Relaxed structures from a DFT study of CCHOH adsorbed on Ir(111)

They can include metastable forms and reference structures, such as a clean host or a free molecule. Learned potentials proposed many of the starting structures, and made any amorphous part.

A slab (C2H2Ir96O), relaxed in rev-vdW-DF2 with the first 64 atoms held:
101
Lattice="10.9144 0 0 -5.4572 9.4522 0 0 0 27.5" pbc="T T F"
Ir 1.364 0.788 6
Ir 4.093 0.788 6
Ir 6.822 0.788 6
Ir 9.55 0.788 6
Ir 0 3.151 6
Ir 2.729 3.151 6
Ir 5.457 3.151 6
Ir 8.186 3.151 6
Ir -1.364 5.514 6
Ir 1.364 5.514 6
Ir 4.093 5.514 6
Ir 6.822 5.514 6
Ir -2.729 7.877 6
Ir 0 7.877 6
Ir 2.729 7.877 6
Ir 5.457 7.877 6
Ir 0 0 8.228
Ir 2.729 0 8.228
Ir 5.457 0 8.228
Ir 8.186 0 8.228
Ir -1.364 2.363 8.228
Ir 1.364 2.363 8.228
Ir 4.093 2.363 8.228
Ir 6.822 2.363 8.228
Ir -2.729 4.726 8.228
Ir 0 4.726 8.228
Ir 2.729 4.726 8.228
Ir 5.457 4.726 8.228
Ir -4.093 7.089 8.228
Ir -1.364 7.089 8.228
Ir 1.364 7.089 8.228
Ir 4.093 7.089 8.228
Ir 0 1.575 10.456
Ir 2.729 1.575 10.456
Ir 5.457 1.575 10.456
Ir 8.186 1.575 10.456
Ir -1.364 3.938 10.456
Ir 1.364 3.938 10.456
Ir 4.093 3.938 10.456
Ir 6.822 3.938 10.456
Ir -2.729 6.301 10.456
Ir 0 6.301 10.456
Ir 2.729 6.301 10.456
Ir 5.457 6.301 10.456
Ir -4.093 8.665 10.456
Ir -1.364 8.665 10.456
Ir 1.364 8.665 10.456
Ir 4.093 8.665 10.456
Ir 1.364 0.788 12.684
Ir 4.093 0.788 12.684
Ir 6.822 0.788 12.684
Ir 9.55 0.788 12.684
Ir 0 3.151 12.684
Ir 2.729 3.151 12.684
Ir 5.457 3.151 12.684
Ir 8.186 3.151 12.684
Ir -1.364 5.514 12.684
Ir 1.364 5.514 12.684
Ir 4.093 5.514 12.684
Ir 6.822 5.514 12.684
Ir -2.729 7.877 12.684
Ir 0 7.877 12.684
Ir 2.729 7.877 12.684
Ir 5.457 7.877 12.684
Ir 0.013 0.001 14.901
Ir 2.727 0.001 14.886
Ir 4.093 2.344 14.913
Ir -1.358 2.359 14.898
Ir 1.368 2.351 14.899
Ir 6.821 2.358 14.893
Ir -2.725 4.73 14.891
Ir 0.004 4.726 14.908
Ir 2.735 4.719 14.895
Ir 5.459 4.726 14.901
Ir -4.076 7.099 14.914
Ir -1.359 7.101 14.912
Ir 1.371 7.085 14.897
Ir 4.104 7.088 14.896
Ir -0.004 9.442 14.913
Ir 2.733 9.448 14.909
Ir -0.029 1.593 17.076
Ir 5.507 1.583 17.077
Ir 8.195 1.572 17.082
Ir -1.357 3.934 17.081
Ir 1.386 3.93 17.083
Ir 4.106 3.933 17.084
Ir 6.834 3.931 17.08
Ir -2.711 6.254 17.077
Ir 0.028 6.28 17.085
Ir 2.747 6.29 17.081
Ir 5.469 6.292 17.085
Ir 1.398 8.65 17.087
Ir 4.108 8.65 17.085
Ir 2.737 1.626 17.174
Ir -4.136 8.632 17.177
Ir -1.289 8.625 17.169
C 2.685 0.027 18.374
C -1.963 8.974 19.42
H -3.006 7.405 19.684
H 4.251 0.142 19.906
O -2.283 7.891 20.149

A slab (C2H2Ir96O), relaxed in rev-vdW-DF2 with the first 64 atoms held:
101
Lattice="10.9144 0 0 -5.4572 9.4522 0 0 0 27.5" pbc="T T F"
Ir 1.364 0.788 6
Ir 4.093 0.788 6
Ir 6.822 0.788 6
Ir 9.55 0.788 6
Ir 0 3.151 6
Ir 2.729 3.151 6
Ir 5.457 3.151 6
Ir 8.186 3.151 6
Ir -1.364 5.514 6
Ir 1.364 5.514 6
Ir 4.093 5.514 6
Ir 6.822 5.514 6
Ir -2.729 7.877 6
Ir 0 7.877 6
Ir 2.729 7.877 6
Ir 5.457 7.877 6
Ir 0 0 8.228
Ir 2.729 0 8.228
Ir 5.457 0 8.228
Ir 8.186 0 8.228
Ir -1.364 2.363 8.228
Ir 1.364 2.363 8.228
Ir 4.093 2.363 8.228
Ir 6.822 2.363 8.228
Ir -2.729 4.726 8.228
Ir 0 4.726 8.228
Ir 2.729 4.726 8.228
Ir 5.457 4.726 8.228
Ir -4.093 7.089 8.228
Ir -1.364 7.089 8.228
Ir 1.364 7.089 8.228
Ir 4.093 7.089 8.228
Ir 0 1.575 10.456
Ir 2.729 1.575 10.456
Ir 5.457 1.575 10.456
Ir 8.186 1.575 10.456
Ir -1.364 3.938 10.456
Ir 1.364 3.938 10.456
Ir 4.093 3.938 10.456
Ir 6.822 3.938 10.456
Ir -2.729 6.301 10.456
Ir 0 6.301 10.456
Ir 2.729 6.301 10.456
Ir 5.457 6.301 10.456
Ir -4.093 8.665 10.456
Ir -1.364 8.665 10.456
Ir 1.364 8.665 10.456
Ir 4.093 8.665 10.456
Ir 1.364 0.788 12.684
Ir 4.093 0.788 12.684
Ir 6.822 0.788 12.684
Ir 9.55 0.788 12.684
Ir 0 3.151 12.684
Ir 2.729 3.151 12.684
Ir 5.457 3.151 12.684
Ir 8.186 3.151 12.684
Ir -1.364 5.514 12.684
Ir 1.364 5.514 12.684
Ir 4.093 5.514 12.684
Ir 6.822 5.514 12.684
Ir -2.729 7.877 12.684
Ir 0 7.877 12.684
Ir 2.729 7.877 12.684
Ir 5.457 7.877 12.684
Ir 0.004 0.001 14.889
Ir 8.195 0.002 14.9
Ir -1.348 2.362 14.911
Ir 1.363 2.363 14.906
Ir 4.093 2.365 14.903
Ir 6.83 2.366 14.898
Ir -2.718 4.72 14.915
Ir 0.009 4.711 14.909
Ir 2.731 4.723 14.888
Ir 5.459 4.727 14.904
Ir -1.362 7.08 14.898
Ir 1.366 7.08 14.903
Ir 4.094 7.09 14.902
Ir 6.822 7.087 14.905
Ir -2.731 9.451 14.902
Ir 0.002 9.451 14.893
Ir 2.784 1.544 17.087
Ir 5.469 1.572 17.079
Ir 8.152 1.552 17.081
Ir 4.086 3.938 17.079
Ir 6.817 3.936 17.08
Ir -2.73 6.309 17.081
Ir 0.002 6.341 17.083
Ir 2.729 6.285 17.078
Ir 5.456 6.301 17.082
Ir -4.096 8.668 17.08
Ir -1.355 8.657 17.079
Ir 1.378 8.656 17.081
Ir 4.106 8.67 17.079
Ir 0.018 1.532 17.189
Ir 1.403 3.946 17.185
Ir -1.418 3.976 17.2
C 0.082 3.104 18.423
C -0.78 3.551 19.446
H 9.295 1.863 19.695
H -0.633 4.515 19.939
O -1.575 2.733 20.16

A slab (C2H2Ir96O), relaxed in rev-vdW-DF2 with the first 64 atoms held:
101
Lattice="10.9144 0 0 -5.4572 9.4522 0 0 0 27.5" pbc="T T F"
Ir 1.364 0.788 6
Ir 4.093 0.788 6
Ir 6.822 0.788 6
Ir 9.55 0.788 6
Ir 0 3.151 6
Ir 2.729 3.151 6
Ir 5.457 3.151 6
Ir 8.186 3.151 6
Ir -1.364 5.514 6
Ir 1.364 5.514 6
Ir 4.093 5.514 6
Ir 6.822 5.514 6
Ir -2.729 7.877 6
Ir 0 7.877 6
Ir 2.729 7.877 6
Ir 5.457 7.877 6
Ir 0 0 8.228
Ir 2.729 0 8.228
Ir 5.457 0 8.228
Ir 8.186 0 8.228
Ir -1.364 2.363 8.228
Ir 1.364 2.363 8.228
Ir 4.093 2.363 8.228
Ir 6.822 2.363 8.228
Ir -2.729 4.726 8.228
Ir 0 4.726 8.228
Ir 2.729 4.726 8.228
Ir 5.457 4.726 8.228
Ir -4.093 7.089 8.228
Ir -1.364 7.089 8.228
Ir 1.364 7.089 8.228
Ir 4.093 7.089 8.228
Ir 0 1.575 10.456
Ir 2.729 1.575 10.456
Ir 5.457 1.575 10.456
Ir 8.186 1.575 10.456
Ir -1.364 3.938 10.456
Ir 1.364 3.938 10.456
Ir 4.093 3.938 10.456
Ir 6.822 3.938 10.456
Ir -2.729 6.301 10.456
Ir 0 6.301 10.456
Ir 2.729 6.301 10.456
Ir 5.457 6.301 10.456
Ir -4.093 8.665 10.456
Ir -1.364 8.665 10.456
Ir 1.364 8.665 10.456
Ir 4.093 8.665 10.456
Ir 1.364 0.788 12.684
Ir 4.093 0.788 12.684
Ir 6.822 0.788 12.684
Ir 9.55 0.788 12.684
Ir 0 3.151 12.684
Ir 2.729 3.151 12.684
Ir 5.457 3.151 12.684
Ir 8.186 3.151 12.684
Ir -1.364 5.514 12.684
Ir 1.364 5.514 12.684
Ir 4.093 5.514 12.684
Ir 6.822 5.514 12.684
Ir -2.729 7.877 12.684
Ir 0 7.877 12.684
Ir 2.729 7.877 12.684
Ir 5.457 7.877 12.684
Ir 0.008 -0.001 14.901
Ir 2.74 0.009 14.91
Ir 5.458 0.005 14.912
Ir 8.186 0 14.898
Ir 1.362 2.362 14.886
Ir 4.097 2.352 14.907
Ir 6.824 2.356 14.89
Ir 9.551 2.359 14.904
Ir -2.724 4.722 14.902
Ir 0 4.723 14.903
Ir 2.732 4.718 14.903
Ir 5.462 4.715 14.903
Ir -4.082 7.089 14.902
Ir -1.359 7.1 14.917
Ir 1.363 7.088 14.9
Ir 4.097 7.085 14.892
Ir 0.02 1.564 17.079
Ir 8.191 1.566 17.08
Ir -1.355 3.926 17.082
Ir 1.381 3.915 17.078
Ir 6.83 3.912 17.079
Ir 4.099 3.977 17.083
Ir -2.719 6.282 17.081
Ir 0.014 6.279 17.08
Ir 2.74 6.291 17.08
Ir 5.475 6.287 17.082
Ir -4.123 8.634 17.084
Ir 1.42 8.63 17.086
Ir 4.107 8.655 17.079
Ir 2.704 1.581 17.192
Ir 5.504 1.581 17.191
Ir -1.351 8.591 17.187
C 4.099 0.87 18.424
C -1.312 9.36 19.454
H 6.025 0.036 19.701
H -2.22 8.999 19.944
O -0.206 9.088 20.167
